Relaxed surfaces of AlPBe4Se4 (Cmc21)

Miller indices refer to the conventional cell with roughly a = 18.4 Å, b = 6.4 Å, c = 6.1 Å. A slab's termination, or an adsorbate's site, needn't be the most stable one. Unless it was free, the lattice is the bulk crystal's, which may come from another functional.

A (110) slab (4 Al, 16 Be, 4 P and 16 Se atoms), relaxed in r2SCAN:
40
Lattice="6.0828 0 0 0 9.7588 0 0 0 25.3223" pbc="T T F"
Se 3.851 0.09 6.887
Se 0.801 2.137 7.412
Be 5.916 0.212 7.527
Be 2.858 1.741 7.843
Se 3.845 6.126 8.118
P 0.719 8.311 8.469
Al 3.066 8.35 8.638
Be 5.882 6.444 8.674
Be 0.046 2.813 9.379
Se 3.854 2.814 9.454
Se 0.805 4.888 9.847
Be 3.087 4.908 9.813
Al 6.062 9.047 10.58
P 3.745 9.106 10.749
Be 3.11 1.37 11.047
Se 0.838 1.516 11.066
Se 3.853 5.574 11.836
Be 0.031 5.524 11.878
Be 3.117 7.675 12.207
Se 0.843 7.578 12.317
Se 3.885 2.181 13.005
Be 0.076 2.083 13.115
Be 3.072 4.235 13.444
Se 0.811 4.185 13.486
Se 3.88 8.243 14.256
Be 0.069 8.389 14.276
P 0.703 0.653 14.573
Al 3.02 0.712 14.743
Be 0.046 4.85 15.51
Se 3.847 4.871 15.476
Se 0.812 6.945 15.868
Be 3.088 6.946 15.943
Be 2.841 3.314 16.648
Al 0.024 1.409 16.684
P 3.76 1.447 16.853
Se 0.804 3.633 17.204
Be 5.9 8.018 17.479
Be 2.874 9.547 17.796
Se 3.843 7.622 17.91
Se 0.81 9.669 18.436

A (100) slab (4 Al, 16 Be, 4 P and 16 Se atoms), relaxed in r2SCAN with the first 16 atoms held:
40
Lattice="6.0828 0 0 0 6.3854 0 0 0 30.6264" pbc="T T F"
Al 6.017 0.989 12.492
P 3.708 1.21 12.492
P 0.666 5.175 12.492
Al 2.976 5.397 12.492
Be 3.07 2.098 14.328
Be 0.028 4.287 14.328
Se 0.801 2.164 14.445
Se 3.843 4.221 14.445
Be 0.004 1.055 16.227
Se 3.824 1.051 16.182
Se 0.783 5.334 16.182
Be 3.045 5.331 16.227
Se 0.783 2.141 18.023
Be 3.045 2.138 17.978
Be 0.004 4.247 17.978
Se 3.824 4.244 18.023
Se 0.786 2.116 6.892
Se 3.827 4.269 6.892
Be 2.841 2.443 7.426
Be 5.882 3.942 7.426
Be 0.016 1.08 8.696
Be 3.058 5.305 8.696
Se 3.826 1.04 8.779
Se 0.784 5.346 8.779
Se 0.797 2.158 10.536
Se 3.839 4.228 10.536
Be 3.07 2.098 10.658
Be 0.028 4.288 10.658
Se 3.836 1.034 19.775
Se 0.795 5.351 19.775
Be 0.025 1.098 19.861
Be 3.067 5.288 19.861
P 0.665 2.007 21.701
P 3.706 4.379 21.701
Al 2.988 2.17 21.789
Al 6.029 4.215 21.789
Be 5.869 0.771 23.134
Be 2.827 5.615 23.134
Se 3.818 1.05 23.766
Se 0.777 5.336 23.766

A (310) slab (6 Al, 24 Be, 6 P and 24 Se atoms), relaxed in r2SCAN with the first 24 atoms held:
60
Lattice="6.0828 0 0 0 13.2959 0 0 0 27.0394" pbc="T T F"
Al 6.017 11.708 11.068
P 3.708 11.868 11.222
Se 0.783 4.102 11.424
Be 3.045 4.131 11.389
Se 3.843 2.096 11.903
Be 0.028 2.062 12.033
Be 3.045 7.645 12.342
Se 0.783 7.679 12.312
Se 3.824 5.617 12.882
Be 0.004 5.651 12.852
Be 3.07 11.234 13.16
Se 0.801 11.2 13.29
Be 0.004 9.165 13.805
Se 3.824 9.194 13.77
P 0.666 1.428 13.972
Al 2.976 1.588 14.125
Se 3.843 12.682 14.717
Be 0.028 12.811 14.679
Be 3.07 5.085 14.943
Se 0.801 5.214 14.905
Al 6.017 3.012 15.497
P 3.708 3.172 15.651
Be 3.045 8.731 15.818
Se 0.783 8.702 15.852
Se 0.758 12.852 6.946
Se 3.827 10.796 7.411
Be 2.805 12.69 7.492
Se 0.752 3.122 7.806
Be 5.908 11.174 7.926
Be 0.072 1.108 8.385
Se 3.834 1.07 8.437
Be 2.765 2.958 8.375
Se 0.752 6.631 8.706
Be 0.104 4.606 9.318
Se 3.842 4.605 9.314
Be 2.766 6.49 9.258
P 0.658 10.11 9.531
Al 2.977 10.318 9.63
Be 0.065 8.137 10.179
Se 3.841 8.095 10.256
Be 3.058 0.489 10.542
Se 0.795 0.619 10.489
Be 0.022 6.665 16.449
Se 3.829 6.687 16.361
Se 0.785 12.274 16.743
Be 3.068 12.317 16.81
Be 0.013 10.239 17.334
Se 3.815 10.237 17.318
Be 3.15 2.534 17.635
Be 5.819 0.588 17.746
Se 0.801 2.498 17.767
Se 3.792 0.482 18.279
P 0.688 6.041 18.421
Be 5.8 4.211 18.644
Al 3.027 6.145 18.67
Be 2.861 9.277 19.066
Se 3.797 3.937 19.263
Se 0.793 9.883 19.392
Al 5.747 7.804 19.493
P 3.627 7.746 20.238
